Relaxed structures: amorphous La0.7Zr0.3O1N0.43 on 4H-SiC

The learned potential PET-MAD made the insulator by melting and quenching. DFT then relaxed each cell, the stacks only partly.

A cell of the glass alone (La27N17O39Zr12), relaxed in r2SCAN:
95
Lattice="11.8021 -0.2597 0.1528 -0.2597 11.8892 0.3336 0.1528 0.3336 11.8905" pbc="T T T"
O 5.207 0.655 0.205
O 11.212 0.246 0.275
Zr 5.551 4.952 0.472
Zr -0.109 5.876 0.527
Zr 2.606 4.11 0.882
O 4.633 9.47 1.01
Zr 6.77 1.492 1.343
O 8.889 2.343 1.305
Zr 3.463 1.155 1.444
O 1.771 5.973 1.481
O 11.123 7.463 1.469
Zr 9.689 0.458 1.634
La 0.221 10.031 1.656
O 9.428 10.244 1.66
O 10.601 4.898 2.204
N 4.642 5.219 2.299
O 2.171 8.662 2.331
N 2.679 2.762 2.534
O 8.504 7.51 2.473
O 7.73 0.056 2.556
N 1.992 11.633 2.621
O 5.14 1.167 2.747
La 3.907 10.051 3.116
O 6.987 2.973 3.163
La 6.708 6.323 3.36
Zr 10.379 6.74 3.394
N 10.475 0.973 3.457
La 9.251 3.348 3.541
La 2.724 6.565 3.546
La 8.322 9.62 3.612
La 1.154 1.226 3.859
O 6.168 8.491 3.902
La 4.525 3.358 3.972
O 10.523 8.67 4.03
N 0.407 6.705 4.341
O 8.849 5.661 4.421
La 6.822 0.829 4.689
O 3.053 8.55 4.844
La 0.711 8.994 5.28
Zr 10.094 0.407 5.461
O 5.636 5.926 5.472
O 5.099 10.89 5.559
O 8.821 2.049 5.671
N 2.705 4.776 5.704
O 8.309 10.958 5.7
O 11.461 10.97 5.654
O 2.353 0.876 5.831
O 5.185 2.049 5.853
La 5.148 8.51 6.033
Zr 0.782 5.757 6.078
O 11.627 1.742 6.314
O 10.752 4.861 6.745
La 4.239 0.102 6.862
La 8.03 6.02 7.004
Zr 4.457 5.266 7.091
N 0.915 7.502 7.142
La 1.994 2.856 7.162
N 6.827 8.059 7.575
La 10.052 2.877 7.73
La 0.376 11.647 7.703
O 9.625 7.663 7.833
N 3.884 6.96 7.959
La 8.492 9.601 7.962
N 2.303 10.281 8.074
O 9.766 11.832 8.208
O 6.153 5.197 8.254
Zr 2.364 8.247 8.504
O 3.57 3.981 8.557
O 0.787 4.416 8.596
N 1.679 1.16 8.922
O 9.032 4.758 8.884
La 11.025 6.284 8.948
O 5.087 0.434 9.237
La 5.782 7.307 9.538
Zr 2.302 5.315 9.817
O 10.086 2.35 10.042
N 1.497 7.179 10.089
O 4.104 9.047 10.111
La 4.857 2.657 10.167
La 2.72 11.32 10.281
N 8.083 9.848 10.412
La 0.697 2.422 10.689
La 9.432 11.83 10.7
La 8.867 4.127 11.089
N 4.003 5.397 11.205
O 10.234 6.128 11.264
La 5.995 10.891 11.283
N 1.096 4.63 11.481
N 3.05 2.547 11.612
O 1.473 10.013 11.632
O 8.022 0.663 11.758
O 6.59 3.473 11.843
N 7.077 6.611 11.808
La 8.923 8.107 12.066
La 3.045 8.254 12.077

A cell of the glass alone (La27N17O39Zr12), relaxed in r2SCAN:
95
Lattice="11.9776 -0.1223 -0.0556 -0.1223 11.6911 -0.3436 -0.0556 -0.3436 11.8337" pbc="T T T"
O 0.109 8.615 -0.113
O 6.102 2.766 0.003
O 3.037 9.261 0.198
La 10.425 1.148 0.437
O 1.845 1.992 0.622
La 1.965 7.252 0.558
N 6.216 7.33 0.622
O 8.192 0.673 0.705
O -0.11 11.232 0.656
O 3.777 5.556 0.853
N 9.478 6.765 0.869
O 8.717 9.58 0.921
La 3.865 3.199 1.162
La 10.953 5.151 1.456
La 4.786 9.915 1.548
La 7.368 2.709 1.892
O 9.83 3.081 1.891
Zr 8.126 7.795 2.03
La 11.108 9.097 1.955
Zr 5.247 6.355 2.094
Zr 7.986 11.168 2.119
O 5.741 4.315 2.605
N 0.484 7.135 2.553
La 1.641 0.63 2.744
O 6.439 0.733 2.733
O 6.762 9.593 2.787
O 4.189 7.925 2.9
O 3.486 2.062 3.121
O 3.369 10.902 3.166
N 9.68 0.415 3.268
O 6.906 6.678 3.343
O 0.575 10.233 3.594
N 9.292 8.506 3.653
Zr 10.367 2.381 3.785
O 11.44 4.451 3.969
Zr 0.52 6.24 4.314
La 2.428 9.029 4.287
N 0.194 1.729 4.414
La 4.986 0.87 4.682
La 6.034 8.465 4.759
La 6.84 4.749 4.935
O 2.39 6.44 4.874
La 10.975 11.218 5.069
N 8.96 3.028 5.157
Zr 9.331 7.981 5.589
O 11.253 6.861 5.698
O 4.433 9.95 5.746
O 6.991 0.237 5.914
O 6.151 2.841 6.042
N 5.622 6.406 6.125
O 8.56 6.015 6.23
La 1.51 2.378 6.3
La 10.323 4.638 6.548
O 3.582 1.332 6.619
N 7.562 8.565 6.623
N 10.543 9.339 6.574
Zr 8.087 1.871 6.713
O 0.978 0.205 6.82
La 3.433 6.526 6.949
N 1.889 8.594 6.923
La 2.702 10.854 7.218
La 6.481 10.607 7.336
O 2.833 4.335 7.405
N 9.614 0.445 7.484
Zr -0.006 8.13 7.454
Zr 6.941 6.83 7.701
La 4.789 2.853 8.014
N 9.207 3.254 8.02
O 11.794 6.076 8.291
Zr 9.865 10.401 8.338
N 0.41 2.692 8.601
O 6.88 1.725 8.666
O 6.042 4.773 8.714
O 4.631 11.215 8.784
Zr 10.523 1.8 8.894
N 5.69 7.738 9.116
N 11.077 8.807 9.2
O 8.014 10.362 9.275
La 1.463 4.708 9.379
O 8.36 6.395 9.398
O 1.875 10.636 9.683
La 7.982 3.87 9.773
La 3.849 9.151 9.92
O 2.925 6.639 9.967
N 11.155 -0.058 10.05
O 3.312 3.101 10.146
La 1.787 1.341 10.231
La 10.595 6.744 10.339
La 4.946 5.765 10.505
Zr 0.182 10.051 10.612
La 6.556 0.409 10.689
O 9.668 2.451 10.688
La 7.436 8.442 10.688
O 5.673 10.026 11.257
O 0.255 5.362 11.42

A cell of the glass alone (La27N17O39Zr12), relaxed in r2SCAN:
95
Lattice="11.9377 -0.0087 0.1012 -0.0087 12.1187 0.2477 0.1012 0.2477 12.0096" pbc="T T T"
Zr 1.865 2.323 0.098
O 8.788 8.517 0.302
O 3.668 2.985 0.592
O 8.267 5.26 0.636
O 6.65 11.479 0.555
La 6.59 7.199 0.762
O 11.462 9.526 0.824
Zr 10.064 4.081 0.853
O 0.09 3.272 1.002
O 4.773 8.727 1.22
O 1.173 0.703 1.342
O 10.904 5.947 1.299
O 2.301 6.212 1.269
O 5.225 5.624 1.718
La 9.477 10.539 1.701
La 7.284 1.464 1.763
La 2.793 8.31 2.145
O 9.259 2.769 2.19
La 5.922 10.327 2.516
La 0.809 5.011 2.565
O 5.023 0.443 2.77
La 11.313 1.474 2.809
La 9.511 7.259 2.782
O 7.425 8.376 2.765
La 4.608 3.865 3.074
La 2.653 0.386 3.238
O 2.333 3.295 3.178
O 7.797 11.69 3.264
O 6.631 2.469 3.688
N 2.351 10.165 3.744
O 10.504 11.396 3.655
O 11.295 3.502 4.083
O 8.415 5.87 4.111
O 3.8 7.805 4.157
O 10.758 8.336 4.377
O 0.839 0.86 4.588
La 6.294 7.204 4.598
La 8.876 3.606 4.662
Zr 5.549 0.916 4.76
O 0.96 5.826 4.833
O 5.728 9.601 4.811
La 0.151 10.263 4.904
N 4.784 5.269 5.051
O 4.299 2.36 5.307
Zr 3.761 9.64 5.258
La 1.329 3.174 5.411
La 8.709 11.399 5.398
O 3.994 11.688 5.617
La 2.897 6.453 5.862
O 9.363 1.427 5.978
La 11.211 6.88 6.259
N 7.152 3.623 6.42
Zr 4.955 3.973 6.544
N 6.713 12.201 6.454
O 9.73 5.062 6.795
O 7.088 7.183 6.776
O 10.639 11.185 6.835
N 0.432 8.898 7.002
N 2.949 4.247 7.156
N 3.563 8.72 7.161
Zr 10.993 1.075 7.441
Zr 7.701 5.369 7.36
N 0.276 2.647 7.461
La 7.538 1.701 7.648
La 5.109 11.016 7.895
O 5.753 5.133 8.117
N 0.53 6.234 8.248
Zr 1.765 8.132 8.527
Zr 11.461 10.173 8.534
O 4.679 0.976 8.743
La 2.225 1.674 8.738
La 5.34 7.431 8.748
O 9.7 1.961 8.768
La 10.762 4.235 8.823
Zr 2.116 5.057 8.856
N 0.169 12.121 9.035
O 8.465 5.214 9.219
N 6.075 9.611 9.43
N 3.144 6.666 9.553
O 9.924 9.471 9.628
O 7.597 0.447 9.719
N 0.813 9.284 9.906
N 1.86 3.596 10.306
La 7.886 10.305 10.564
Zr 9.038 1.661 10.738
O 2.478 0.926 10.931
La 5.433 1.01 10.897
O 6.098 6.072 10.92
N 9.762 3.667 11.035
Zr 7.658 4.631 10.977
La 11.012 8.15 11.349
N 7.128 2.664 11.356
La 0.475 11.596 11.447
La 3.872 5.502 11.754
N 10.048 0.407 11.994

A cell of the glass alone (La27N17O39Zr12), relaxed in r2SCAN:
95
Lattice="11.6953 0.1772 0.1471 0.1772 11.8689 -0.0587 0.1471 -0.0587 11.801" pbc="T T T"
N 4.502 7.108 0.11
N 1.554 6.248 0.387
O 10.84 9.492 0.365
O 4.828 3.717 0.555
O 7.806 1.163 0.722
O 7.806 4.125 0.777
O 10.214 6.429 0.811
O 7.095 7.47 0.815
O 2.067 1.825 1.11
O 11.405 3.548 1.117
O 11.006 0.771 1.327
O 2.089 9.16 1.444
La 3.148 11.318 1.511
La 0.161 7.601 1.62
La 9.345 11.242 1.596
O 5.332 0.581 1.838
La 2.781 4.332 1.837
Zr 3.544 7.801 1.765
N 5.054 9.195 1.948
La 6.356 2.901 2.236
La 9.684 4.588 2.249
Zr 0.39 1.829 2.46
Zr 6.885 8.352 2.655
O 8.807 8.979 2.889
N 3.066 6.481 3.336
O 0.945 0.101 3.418
O 4.495 3.703 3.44
N 8.154 11.934 3.544
O 1.661 3.107 3.58
Zr 6.123 11.58 3.633
O 10.587 2.807 3.776
O 7.945 3.756 3.816
O 11.395 6.153 3.82
O 6.755 6.745 3.789
O 3.968 11.555 3.887
O 6.349 9.713 4.448
Zr 1.397 6.793 4.52
La 3.579 2.086 4.833
O 1.284 8.837 4.844
La 8.626 1.848 4.99
La 4.962 5.681 4.976
Zr 0.721 10.813 4.96
O 5.853 1.144 5.12
La 8.717 9.826 5.246
La 8.579 6.153 5.285
La 3.837 9.633 5.306
La 0.15 3.764 5.387
N 10.592 11.127 5.827
N 1.518 5.796 6.179
O 4.516 7.65 6.186
O 1.99 2.701 6.448
O 2.046 11.261 6.365
O 4.749 3.723 6.456
N 6.837 5.813 6.843
N 8.817 7.857 6.8
N 10.838 2.197 7.02
O 9.943 5.087 6.981
O 4.913 10.348 7.21
O 7.799 10.94 7.195
La 5.938 0.622 7.544
N 7.844 2.358 7.525
La 6.239 8.378 7.587
La 2.845 4.391 7.842
La 1.246 1.128 7.89
Zr 6.381 4.143 7.877
La 0.23 7.407 7.855
La 9.804 11.942 7.895
Zr 9.584 3.425 8.06
Zr 8.642 6.476 8.503
O 3.734 0.923 8.597
O 1.393 5.828 9.07
La 3.57 10.499 9.21
N 7.949 4.61 9.322
N 1.573 8.901 9.333
N 4.854 4.362 9.365
O 1.864 2.88 9.644
N 10.325 6.907 9.573
O 4.873 8.625 9.607
N 11.325 11.741 9.674
O 7.365 7.522 9.784
O 10.387 3.027 9.96
O 6.299 1.163 10.183
La 2.951 7.047 10.284
La 4.041 2.398 10.498
Zr 0.543 10.117 10.595
La 8.237 2.602 10.796
La 11.659 5.229 10.912
O 2.058 11.374 11.037
La 0.372 1.524 11.089
La 6.298 5.412 11.218
O 4.838 10.711 11.337
La 9.163 8.068 11.41
Zr 5.853 8.772 11.485
N 7.614 10.108 11.831
Zr 6.559 11.804 11.778

A cell of the glass alone (La27N17O39Zr12), relaxed in r2SCAN:
95
Lattice="12.0582 0.1706 0.2779 0.1706 12.0339 -0.0081 0.2779 -0.0081 11.6571" pbc="T T T"
O 9.034 11.838 0.448
O 10.586 6.293 0.807
La 6.307 5.004 0.871
O 11.578 1.385 1.15
O 2.762 1.523 1.094
O 1.558 7.733 1.112
Zr 7.928 10.234 1.076
N 9.887 9.204 1.236
Zr 3.189 3.607 1.307
O 4.059 10.764 1.369
Zr 2.259 9.734 1.524
La 5.19 0.886 1.562
O 3.976 5.443 1.746
Zr 8.924 7.342 1.808
La 11.352 3.704 1.915
La 11.025 11.355 1.974
O 7.365 8.603 2.348
O 8.035 5.495 2.385
O 1.51 3.94 2.493
O 6.813 11.324 2.453
N 1.128 10.774 2.805
O 4.462 2.746 2.888
La 2.291 6.501 3.086
O 3.233 8.585 3.176
La 5.293 9.731 3.398
La 2.177 0.729 3.48
O 9.82 2.947 3.573
O 9.912 7.113 3.656
O 9.927 11.973 3.843
La 8.736 4.904 4.452
N 3.709 11.306 4.532
Zr 10.154 1.566 5.024
La 1.118 3.73 5.011
O 3.036 5.101 4.99
N 0.951 7.342 5.047
La 1.775 9.69 5.023
La 4.829 3.539 5.109
O 12.155 1.644 5.21
La 8.638 10.51 5.164
O 11.176 5.101 5.252
Zr 10.971 7.292 5.295
O 6.662 4.925 5.5
O 6.356 9.967 5.535
O 3.001 2.028 5.834
O 6.236 1.592 5.957
O 10.283 9.04 6.177
N 9.129 0.317 6.427
La 4.638 0.058 6.461
N 9.187 3.183 6.549
O 9.503 6.372 6.615
La 2.542 6.456 6.918
O 3.215 8.689 6.857
O 0.898 10.902 6.939
Zr 7.846 1.776 7.263
N 0.448 3.827 7.271
Zr 10.554 4.6 7.276
La 1.363 1.277 7.507
La 5.545 8.871 7.491
La 6.896 5.237 7.729
O 4.504 5.306 7.65
La 10.747 11.284 8.123
La 9.718 7.899 8.434
N 5.946 10.96 8.405
O 7.265 7.511 8.525
N 6.333 3.069 8.552
O 8.863 10.056 8.604
La 1.832 9.63 8.75
O 2.964 11.745 8.828
N 8.332 1.041 9.245
N 10.383 5.565 9.156
O 2.213 2.472 9.345
O 1.84 6.696 9.251
La 4.164 3.803 9.437
O 11.588 9.168 9.371
O 11.792 0.778 9.543
La 0.737 4.466 9.608
Zr 7.546 11.189 9.597
O 4.431 8.671 9.709
Zr 6.939 2.308 10.309
Zr 6.797 7.687 10.505
La 4.551 10.8 10.504
N 5.536 6.089 10.693
O 6.105 0.483 10.996
La 1.561 0.745 10.975
La 10.079 1.657 10.974
Zr 9.68 5.144 11.026
La 3.393 6.862 11.036
N 7.015 9.749 11.118
N 8.272 3.557 11.218
O 2.675 4.489 11.267
N 1.81 10.246 11.27
N 11.241 3.736 11.351
N 8.304 6.782 11.49
O 5.258 3.075 11.629
La 11.917 8.29 11.633

A cell of the glass alone (La27N17O39Zr12), relaxed in r2SCAN:
95
Lattice="11.9429 -0.0644 -0.089 -0.0644 12.046 -0.3857 -0.089 -0.3857 11.4677" pbc="T T T"
Zr 4.617 11.082 -0.378
Zr 11.164 9.821 -0.255
O 7.452 5.301 -0.102
La 2.05 7.383 0.045
N 11.376 11.874 0.083
N 6.437 0.005 0.255
O 7.041 8.314 0.292
Zr 6.752 2.021 0.395
La 3.57 4.255 0.578
Zr 8.792 7.105 0.744
O 4.461 9.273 0.708
O 10.282 5.502 0.849
O 3.248 11.86 0.935
O 0.834 9.235 0.989
N 9.941 8.846 1.177
La 8.322 10.789 1.188
O 5.146 2.722 1.59
O 1.928 5.564 1.612
N 1.537 2.249 1.868
O 7.927 2.636 1.862
La 11.871 4.413 2.232
La 6.009 8.193 2.431
La 2.762 10.009 2.382
La 6.606 4.676 2.502
O 4.816 6.2 2.579
N 7.886 6.781 2.577
La 11.786 0.688 2.907
La 3.467 1.639 2.948
La 11.679 8.515 3.115
O 7.154 10.097 3.113
O 9.483 -0.067 3.393
O 10.895 2.746 3.427
O 1.999 8.045 3.362
O 0.768 10.744 3.68
La 8.764 2.272 4.123
O 3.479 3.681 4.119
O 11.285 5.827 4.107
La 3.008 6.06 4.099
N 3.604 11.431 4.056
La 9.06 6.653 4.64
N 7.283 4.136 4.734
La 8.515 10.698 4.789
O 10.077 8.899 4.937
O 1.312 1.32 5.09
Zr 1.956 11.618 5.23
O 7.627 0.854 5.646
O 4.71 6.162 5.855
La 5.466 -0.015 5.958
La 2.869 3.08 6.178
O 1.828 5.219 6.186
O 6.546 10.214 6.186
La 11.422 4.621 6.3
Zr 6.313 4.924 6.332
N 7.447 6.655 6.267
O 10.074 2.483 6.377
La 5.651 8.206 6.872
O 0.786 10.836 6.87
O 3.34 0.675 6.959
O 3.254 8.344 7.063
N 10.419 6.713 7.333
La 11.576 0.981 7.362
La 10.546 9.258 7.381
O 0.949 3.037 7.58
La 8.141 1.961 7.711
N 4.755 3.945 7.85
O 8.318 8.736 8.021
La 3.151 6.101 8.051
O 6.269 0.599 8.2
Zr 8.273 6.622 8.173
N 9.702 -0.19 8.306
N 7.697 4.46 8.303
La 2.225 9.647 8.495
N 6.099 6.739 8.822
La 7.343 10.703 8.847
O 10.866 4.397 8.895
La 4.235 1.59 9.02
Zr 11.258 6.495 9.185
Zr 0.8 3.533 9.499
Zr 6.005 4.639 9.509
N -0.091 8.649 9.485
O 5.363 9.506 9.494
N 1.243 5.662 9.681
O 3.296 11.503 9.655
N 11.518 1.718 9.829
O 3.233 7.89 9.821
O 9.393 6.517 10.06
Zr 10.079 0.309 10.337
N 2.475 2.659 10.327
Zr 5.288 7.63 10.448
O 9.139 10.381 10.411
O 8.426 1.54 10.515
O 5.676 2.777 10.458
La 9.262 3.914 10.517
O 4.449 5.704 10.792
La 1.484 0.666 11.346

A periodic stack with two interfaces, and hydrogen caps where the channel is cut (C120H24La26N20O43Si120Zr11), relaxed in r2SCAN:
364
Lattice="9.2284 5.328 0 -9.2284 5.328 0 0 0 46.1614" pbc="T T T"
Si -3.052 5.309 0.008
Si -0.029 5.312 0.002
Si 3.053 5.277 0.041
Si -1.494 2.641 0.091
Si 1.519 2.592 0.123
Si 4.539 2.718 0.109
Si 9.158 5.308 0.058
C -7.68 4.453 0.519
C -0.001 7.13 0.492
C -3.066 1.8 0.649
C 7.623 4.443 0.637
C -4.609 4.462 0.613
C -3.106 7.103 0.599
C 3.105 7.106 0.553
C -0.006 1.731 0.717
C -1.534 4.436 0.658
C 1.495 4.412 0.651
C 4.592 4.465 0.705
C -6.163 7.084 0.694
Si -3.077 1.777 2.519
Si -7.683 4.439 2.463
Si -4.616 4.445 2.504
Si -1.538 4.44 2.53
Si 1.529 4.435 2.53
Si 4.614 4.449 2.544
Si 7.673 4.439 2.514
Si -6.156 7.093 2.544
Si -3.08 7.102 2.506
Si 0.004 7.113 2.46
Si 3.083 7.106 2.477
Si -0.001 1.764 2.56
C -1.538 0.888 3.142
C 1.538 0.888 3.142
C -6.152 3.552 3.142
C -3.076 3.552 3.142
C 0 3.552 3.142
C 3.076 3.552 3.142
C 6.152 3.552 3.142
C -4.614 6.216 3.142
C -1.538 6.216 3.142
C 1.538 6.216 3.142
C 4.614 6.216 3.142
C 0 8.88 3.142
Si -1.538 0.888 5.036
Si 1.538 0.888 5.036
Si -6.152 3.552 5.036
Si -3.076 3.552 5.036
Si 0 3.552 5.036
Si 3.076 3.552 5.036
Si 6.152 3.552 5.036
Si -4.614 6.216 5.036
Si -1.538 6.216 5.036
Si 1.538 6.216 5.036
Si 4.614 6.216 5.036
Si 0 8.88 5.036
C -3.076 1.776 5.666
C 0 1.776 5.666
C 3.076 1.776 5.666
C -7.69 4.44 5.666
C -4.614 4.44 5.666
C -1.538 4.44 5.666
C 1.538 4.44 5.666
C 4.614 4.44 5.666
C 7.69 4.44 5.666
C -3.076 7.104 5.666
C 0 7.104 5.666
C 3.076 7.104 5.666
Si -3.076 1.776 7.554
Si 0 1.776 7.554
Si 3.076 1.776 7.554
Si -7.69 4.44 7.554
Si -4.614 4.44 7.554
Si -1.538 4.44 7.554
Si 1.538 4.44 7.554
Si 4.614 4.44 7.554
Si 7.69 4.44 7.554
Si -3.076 7.104 7.554
Si 0 7.104 7.554
Si 3.076 7.104 7.554
C 0 0 8.178
C -4.614 2.664 8.178
C -1.538 2.664 8.178
C 1.538 2.664 8.178
C 4.614 2.664 8.178
C -6.152 5.328 8.178
C -3.076 5.328 8.178
C 0 5.328 8.178
C 3.076 5.328 8.178
C 6.152 5.328 8.178
C -1.538 7.992 8.178
C 1.538 7.992 8.178
Si 0 0 10.071
Si -4.614 2.664 10.071
Si -1.538 2.664 10.071
Si 1.538 2.664 10.071
Si 4.614 2.664 10.071
Si -6.152 5.328 10.071
Si -3.076 5.328 10.071
Si 0 5.328 10.071
Si 3.076 5.328 10.071
Si 6.152 5.328 10.071
Si -1.538 7.992 10.071
Si 1.538 7.992 10.071
C -3.076 1.776 10.702
C 0 1.776 10.702
C 3.076 1.776 10.702
C -7.69 4.44 10.702
C -4.614 4.44 10.702
C -1.538 4.44 10.702
C 1.538 4.44 10.702
C 4.614 4.44 10.702
C 7.69 4.44 10.702
C -3.076 7.104 10.702
C 0 7.104 10.702
C 3.076 7.104 10.702
H -3.076 1.776 11.772
H 0 1.776 11.772
H 3.076 1.776 11.772
H -7.69 4.44 11.772
H -4.614 4.44 11.772
H -1.538 4.44 11.772
H 1.538 4.44 11.772
H 4.614 4.44 11.772
H 7.69 4.44 11.772
H -3.076 7.104 11.772
H 0 7.104 11.772
H 3.076 7.104 11.772
H -3.076 1.776 15.632
H 0 1.776 15.632
H 3.076 1.776 15.632
H -7.69 4.44 15.632
H -4.614 4.44 15.632
H -1.538 4.44 15.632
H 1.538 4.44 15.632
H 4.614 4.44 15.632
H 7.69 4.44 15.632
H -3.076 7.104 15.632
H 0 7.104 15.632
H 3.076 7.104 15.632
C -3.076 1.776 16.702
C 0 1.776 16.702
C 3.076 1.776 16.702
C -7.69 4.44 16.702
C -4.614 4.44 16.702
C -1.538 4.44 16.702
C 1.538 4.44 16.702
C 4.614 4.44 16.702
C 7.69 4.44 16.702
C -3.076 7.104 16.702
C 0 7.104 16.702
C 3.076 7.104 16.702
Si 0 0 17.333
Si -4.614 2.664 17.333
Si -1.538 2.664 17.333
Si 1.538 2.664 17.333
Si 4.614 2.664 17.333
Si -6.152 5.328 17.333
Si -3.076 5.328 17.333
Si 0 5.328 17.333
Si 3.076 5.328 17.333
Si 6.152 5.328 17.333
Si -1.538 7.992 17.333
Si 1.538 7.992 17.333
C 0 0 19.227
C -4.614 2.664 19.227
C -1.538 2.664 19.227
C 1.538 2.664 19.227
C 4.614 2.664 19.227
C -6.152 5.328 19.227
C -3.076 5.328 19.227
C 0 5.328 19.227
C 3.076 5.328 19.227
C 6.152 5.328 19.227
C -1.538 7.992 19.227
C 1.538 7.992 19.227
Si -3.076 1.776 19.85
Si 0 1.776 19.85
Si 3.076 1.776 19.85
Si -7.69 4.44 19.85
Si -4.614 4.44 19.85
Si -1.538 4.44 19.85
Si 1.538 4.44 19.85
Si 4.614 4.44 19.85
Si 7.69 4.44 19.85
Si -3.076 7.104 19.85
Si 0 7.104 19.85
Si 3.076 7.104 19.85
C -3.076 1.776 21.738
C 0 1.776 21.738
C 3.076 1.776 21.738
C -7.69 4.44 21.738
C -4.614 4.44 21.738
C -1.538 4.44 21.738
C 1.538 4.44 21.738
C 4.614 4.44 21.738
C 7.69 4.44 21.738
C -3.076 7.104 21.738
C 0 7.104 21.738
C 3.076 7.104 21.738
Si -1.538 0.888 22.369
Si 1.538 0.888 22.369
Si -6.152 3.552 22.369
Si -3.076 3.552 22.369
Si 0 3.552 22.369
Si 3.076 3.552 22.369
Si 6.152 3.552 22.369
Si -4.614 6.216 22.369
Si -1.538 6.216 22.369
Si 1.538 6.216 22.369
Si 4.614 6.216 22.369
Si 0 8.88 22.369
C -1.538 0.888 24.262
C 1.538 0.888 24.262
C -6.152 3.552 24.262
C -3.076 3.552 24.262
C 0 3.552 24.262
C 3.076 3.552 24.262
C 6.152 3.552 24.262
C -4.614 6.216 24.262
C -1.538 6.216 24.262
C 1.538 6.216 24.262
C 4.614 6.216 24.262
C 0 8.88 24.262
Si -0.017 1.786 24.788
Si -6.135 7.109 24.79
Si 1.541 9.752 24.794
Si -4.634 4.449 24.937
Si -1.553 4.441 24.928
Si 1.539 4.417 24.906
Si 4.615 4.448 24.908
Si -3.06 7.105 24.944
Si 0.006 7.1 24.926
Si 3.084 7.096 24.899
Si 6.152 7.102 24.908
Si -1.518 9.775 24.929
C -0.049 1.812 26.6
C -6.088 7.129 26.597
C 1.555 9.72 26.607
C -3.064 1.772 26.801
C 4.624 4.456 26.803
C 0.056 7.085 26.835
C 3.104 7.086 26.777
C -1.584 4.434 26.851
C 1.531 4.351 26.851
C -4.684 4.466 26.941
C -3.036 7.127 26.875
C -1.454 9.806 26.905
Si 0.204 0.118 27.21
Si 1.542 2.445 27.209
Si -6.345 5.455 27.299
Si -1.514 2.624 27.422
Si 4.599 2.671 27.358
Si -0.011 5.287 27.431
Si 1.613 8.028 27.371
Si 3.047 5.319 27.461
Si 6.171 5.329 27.455
Si 4.631 7.958 27.461
Si -3.123 5.356 27.551
Si -1.432 8 27.602
N 1.555 0.911 28.465
O -1.27 2.426 29.032
O 4.292 2.575 28.952
O 1.821 8.361 28.969
O -0.023 5.213 29.061
O 6.134 5.296 29.108
O 4.714 7.828 29.112
O -3.22 5.34 29.216
N 2.882 5.38 29.178
N -1.266 8.08 29.295
La -0.614 10.28 30.149
La 2.27 3.07 30.263
Zr 4.449 5.873 30.277
La -5.679 4.017 30.513
La -1.557 4.178 30.549
La 1.081 6.7 30.531
La -3.196 7.724 30.552
O 4.215 4.164 31.37
N 3.504 7.2 31.585
O 1.017 9.119 31.563
N 0.785 4.406 31.714
O -5.918 6.852 31.71
N 7.208 4.289 31.852
O -0.048 1.376 32.141
O -2.05 6.338 32.25
O -1.924 3.305 32.743
O -5.233 4.305 32.917
La -7.378 5.571 33.068
Zr 0.202 3.245 33.245
La 6.966 6.121 33.182
La -0.762 8.28 33.222
La 3.868 3.216 33.461
Zr 3.44 7.8 33.623
N 1.845 2.346 34.234
La -2.545 5.018 34.187
O 2.779 5.706 34.367
O 5.732 4.5 34.508
N 1.689 8.513 34.644
O 8.612 5.059 34.716
N 5.075 7.374 34.918
N -0.417 4.129 35.126
O -1.536 7.041 35.12
Zr 4.403 5.528 35.618
La 0.811 6.415 35.706
Zr 0.942 10.001 36.076
La -1.952 1.848 36.437
La 1.498 3.024 36.447
N 4.189 3.096 36.43
O -6.341 5.241 36.595
La -2.417 8.632 36.753
O 0.207 1.067 37.129
O 0.285 8.555 37.201
N 2.501 5.546 37.336
N 5.567 5.676 37.41
O -3.045 3.366 37.528
La 3.813 8.381 37.536
Zr -5.127 6.703 37.727
Zr 3.944 4.515 38.315
N -3.15 6.952 38.253
O -4.851 4.842 38.806
N 3.011 2.678 38.91
O -2.012 9.447 39.176
O -0.015 3.654 39.325
La -2.316 4.671 39.273
O 2.454 8.138 39.583
La 0.322 9.329 39.724
La 1.404 5.875 39.851
Zr 1.411 2.294 40.086
O 4.046 5.477 40.099
La 6.226 6.151 40.094
Zr -2.544 7.705 40.182
N -0.665 6.97 40.267
N -7.507 5.695 40.56
O -3.476 3.072 40.712
La -5.493 4.452 40.853
O -3.515 5.991 41.118
O -2.961 8.859 41.879
O -1.858 1.123 42.035
O 1.62 2.84 41.963
O 1.631 5.717 42.124
O -0.08 9.441 42.094
La 0.02 7.314 43.05
La -2.544 3.292 43.114
La -7.871 5.808 43.125
La 3.697 6.62 43.238
Zr 7.284 4.806 43.265
La -3.835 7.019 43.334
Zr 1.465 4.163 43.565
N 1.812 7.995 44.225
O -5.964 5.514 44.423
N 5.873 5.497 44.425
O -4.375 2.854 44.501
N 2.914 5.072 44.509
O -0.047 5.2 44.478
O -2.917 5.268 44.516
O -1.776 8.129 44.459
O 1.453 2.444 44.644
O -1.287 2.623 44.639
O 8.917 5.284 44.58
O 4.328 2.85 44.679
Si 1.616 8.014 45.939
Si -6.107 5.364 46.075
Si 6.062 5.375 46.119
Si -1.602 8.028 46.136
Si -4.558 2.708 46.15
